Relaxed point defects in KInTe2 (I4/mcm)

Each is one defect in a periodic cell, named by the atoms that it adds and removes. Nearby atoms may have rearranged, and its site needn't be the most stable one. Unless it was free, the lattice is the bulk crystal's, which may come from another functional.

One Te vacancy (In12K12Te23, charge +2), relaxed in r2SCAN+rVV10:
47
Lattice="-8.6033 -8.6033 0 -8.6033 8.6033 0 -4.3016 4.3016 -10.9934" pbc="T T T"
Te -7.122 2.728 -10.93
Te -15.622 2.787 -10.945
K -12.807 -4.387 -9.177
In -17.185 4.371 -9.189
In -8.614 4.365 -9.195
In -12.855 8.596 -9.17
K -8.722 8.668 -9.175
K -8.59 -0.015 -9.124
K -12.878 4.392 -9.121
In -13.553 -0.669 -8.654
Te -14.396 1.603 -7.363
Te -5.793 1.576 -7.395
Te -15.624 5.889 -7.359
Te -7.037 5.89 -7.392
Te -11.343 -1.518 -7.256
Te -18.673 2.833 -7.334
Te -10.069 2.841 -7.336
Te -11.32 7.139 -7.271
In -17.1 4.348 -5.564
K -12.901 -4.288 -5.506
K -17.138 0.066 -5.505
K -8.512 0.093 -5.503
In -4.302 0.072 -5.545
In -8.541 4.299 -5.465
K -12.818 4.391 -5.502
In -12.848 0.117 -5.438
Te -10.143 -2.746 -3.762
Te -14.373 -1.458 -3.679
Te -5.763 -1.466 -3.689
Te -10.066 5.888 -3.731
Te -11.312 1.583 -3.631
Te -2.71 1.56 -3.604
Te -15.616 2.809 -3.633
Te -7.027 2.811 -3.619
In -9.289 -4.949 -2.35
K -8.619 0.003 -1.878
K -12.814 4.332 -1.88
K -12.994 -4.204 -1.831
In -12.836 0.016 -1.811
In -4.244 -0.021 -1.815
In -8.603 4.353 -1.837
K -8.535 8.492 -1.826
Te -5.876 1.475 -0.082
Te -14.412 1.586 -0.054
Te -10.286 -5.984 -0.003
Te -10.097 2.805 -0.012
Te -7.059 5.846 -0.004

One Te vacancy (In12K12Te23), relaxed in r2SCAN+rVV10:
47
Lattice="-8.6033 -8.6033 0 -8.6033 8.6033 0 -4.3016 4.3016 -10.9934" pbc="T T T"
Te -11.365 10.147 -10.992
Te -7.161 2.702 -10.944
Te -15.67 2.819 -10.922
In -12.884 0.041 -9.523
In -8.622 4.341 -9.16
K -4.302 4.303 -9.179
In -12.864 8.599 -9.158
K -8.625 8.583 -9.166
K -8.576 -0.028 -9.117
In -17.217 4.366 -9.11
K -12.91 4.395 -9.112
Te -11.426 -1.462 -7.523
Te -14.386 1.546 -7.544
Te -5.822 1.542 -7.384
Te -10.128 2.781 -7.341
Te -7.083 5.827 -7.322
Te -11.368 7.096 -7.276
Te -18.695 2.837 -7.246
Te -15.696 5.834 -7.236
In -12.899 0.042 -5.652
K -12.851 -4.246 -5.502
K -8.636 -0.029 -5.501
In -4.331 0.038 -5.497
K -17.142 0.068 -5.499
K -12.933 4.274 -5.502
In -8.567 4.273 -5.505
In -8.565 -4.299 -5.335
Te -14.372 -1.483 -3.749
Te -5.83 -1.528 -3.671
Te -11.374 1.514 -3.748
Te -2.784 1.517 -3.667
Te -10.105 5.846 -3.729
Te -7.064 2.782 -3.619
Te -10.063 -2.819 -3.467
Te -15.662 2.819 -3.448
In -12.843 -0.014 -1.879
K -8.639 0.031 -1.88
K -12.821 4.296 -1.888
K -12.9 -4.303 -1.821
In -4.276 -0.032 -1.842
In -8.603 4.351 -1.844
K -8.624 8.585 -1.832
In -8.535 -4.252 -1.459
Te -5.903 1.44 -0.057
Te -14.383 1.539 -0.067
Te -10.332 -6.029 -0.008
Te -10.107 2.803 -0.011

One Te vacancy (In12K12Te23, charge -2), relaxed in r2SCAN+rVV10:
47
Lattice="-8.6033 -8.6033 0 -8.6033 8.6033 0 -4.3016 4.3016 -10.9934" pbc="T T T"
Te -14.338 -1.435 -10.991
Te -15.661 2.798 -10.955
Te -7.16 2.701 -10.945
In -12.376 0.288 -9.398
K -12.917 -4.162 -9.175
K -17.09 -0.052 -9.186
In -8.662 4.306 -9.156
In -12.861 8.57 -9.164
K -8.688 -0.078 -9.118
In -17.21 4.334 -9.139
K -12.934 4.25 -9.138
Te -14.438 1.505 -7.417
Te -5.839 1.518 -7.411
Te -10.185 2.714 -7.366
Te -18.712 2.767 -7.347
Te -15.687 5.809 -7.292
Te -7.122 5.78 -7.312
Te -11.373 7.056 -7.285
Te -11.366 -1.635 -7.213
In -12.945 -0.011 -5.618
K -8.661 -0.058 -5.514
In -4.356 -0.001 -5.501
K -17.123 0.09 -5.493
K -13.025 4.181 -5.506
In -8.637 4.216 -5.505
K -4.325 4.281 -5.499
In -8.613 -4.337 -5.387
Te -10.242 -2.751 -3.804
Te -5.879 -1.561 -3.674
Te -14.442 -1.51 -3.665
Te -11.399 1.517 -3.709
Te -2.811 1.493 -3.659
Te -10.161 5.827 -3.718
Te -15.696 2.787 -3.58
Te -7.091 2.751 -3.596
K -8.686 -0.09 -1.901
In -12.87 -0.016 -1.867
K -12.951 4.266 -1.879
K -12.758 -4.312 -1.826
In -4.307 -0.066 -1.849
K -17.253 0.123 -1.813
In -8.634 4.343 -1.849
In -8.351 -3.772 -1.588
Te -5.904 1.444 -0.068
Te -14.399 1.539 -0.045
Te -10.12 2.782 -0.01
Te -7.08 5.823 -0.009

One Te vacancy (In12K12Te23, charge -1, atomic moments summing to 0.6 μB), relaxed in r2SCAN+rVV10:
47
Lattice="-8.6033 -8.6033 0 -8.6033 8.6033 0 -4.3016 4.3016 -10.9934" pbc="T T T"
Te -7.158 2.702 -10.938
Te -15.659 2.801 -10.936
In -12.635 0.156 -9.448
K -12.91 -4.231 -9.17
K -17.15 -0.029 -9.168
In -8.636 4.334 -9.159
In -12.865 8.59 -9.154
K -8.658 -0.041 -9.117
K -12.923 4.32 -9.117
In -17.21 4.351 -9.131
Te -14.416 1.53 -7.442
Te -5.834 1.536 -7.39
Te -11.389 -1.566 -7.32
Te -18.699 2.798 -7.309
Te -10.144 2.761 -7.345
Te -15.688 5.831 -7.281
Te -7.097 5.811 -7.314
Te -11.366 7.085 -7.276
In -12.915 0.018 -5.609
K -12.876 -4.272 -5.498
K -8.653 -0.047 -5.505
In -4.34 0.028 -5.498
K -17.129 0.084 -5.496
K -12.973 4.235 -5.501
In -8.588 4.255 -5.499
In -8.586 -4.311 -5.384
Te -10.168 -2.779 -3.678
Te -14.41 -1.493 -3.69
Te -5.847 -1.54 -3.669
Te -11.378 1.518 -3.709
Te -2.792 1.504 -3.659
Te -10.125 5.843 -3.724
Te -7.071 2.769 -3.61
Te -15.677 2.794 -3.549
In -12.853 -0.013 -1.861
K -8.658 -0.045 -1.887
K -12.884 4.277 -1.885
K -12.838 -4.304 -1.83
In -4.285 -0.045 -1.84
K -17.232 0.062 -1.828
In -8.614 4.347 -1.846
In -8.453 -4.024 -1.544
Te -5.906 1.444 -0.063
Te -14.394 1.546 -0.054
Te -10.188 -5.882 -0.005
Te -10.111 2.797 -0.008
Te -7.071 5.834 0

One Te vacancy (In12K12Te23, charge +1, atomic moments summing to 0.5 μB), relaxed in r2SCAN+rVV10:
47
Lattice="-8.6033 -8.6033 0 -8.6033 8.6033 0 -4.3016 4.3016 -10.9934" pbc="T T T"
Te -11.367 10.146 -10.987
Te -7.14 2.733 -10.936
Te -15.644 2.806 -10.936
In -13.068 -0.154 -9.239
In -8.632 4.341 -9.152
K -4.268 4.25 -9.162
In -12.866 8.6 -9.151
K -8.549 -0.02 -9.112
In -17.199 4.365 -9.14
K -12.891 4.422 -9.109
K -8.683 8.619 -9.15
Te -14.411 1.575 -7.462
Te -11.39 -1.494 -7.411
Te -5.809 1.55 -7.37
Te -18.689 2.834 -7.28
Te -10.127 2.788 -7.335
Te -7.071 5.845 -7.344
Te -15.675 5.854 -7.276
Te -11.358 7.113 -7.264
In -12.889 0.063 -5.574
K -12.888 -4.283 -5.5
K -17.176 0.038 -5.499
K -8.573 0.031 -5.499
In -4.319 0.048 -5.485
K -12.876 4.335 -5.498
In -8.557 4.288 -5.51
In -8.546 -4.291 -5.426
Te -14.369 -1.48 -3.726
Te -5.823 -1.53 -3.67
Te -11.353 1.529 -3.713
Te -10.094 5.851 -3.732
Te -10.099 -2.789 -3.592
Te -2.77 1.531 -3.641
Te -7.057 2.795 -3.628
Te -15.64 2.793 -3.538
In -12.842 0.001 -1.855
K -8.626 0.056 -1.883
K -12.789 4.311 -1.887
In -4.276 -0.039 -1.845
In -8.6 4.349 -1.845
K -4.35 4.339 -1.842
K -8.588 8.529 -1.845
In -8.724 -4.426 -1.744
Te -5.872 1.466 -0.062
Te -14.394 1.562 -0.057
Te -10.307 -6.002 -0.017
Te -10.103 2.809 -0.009
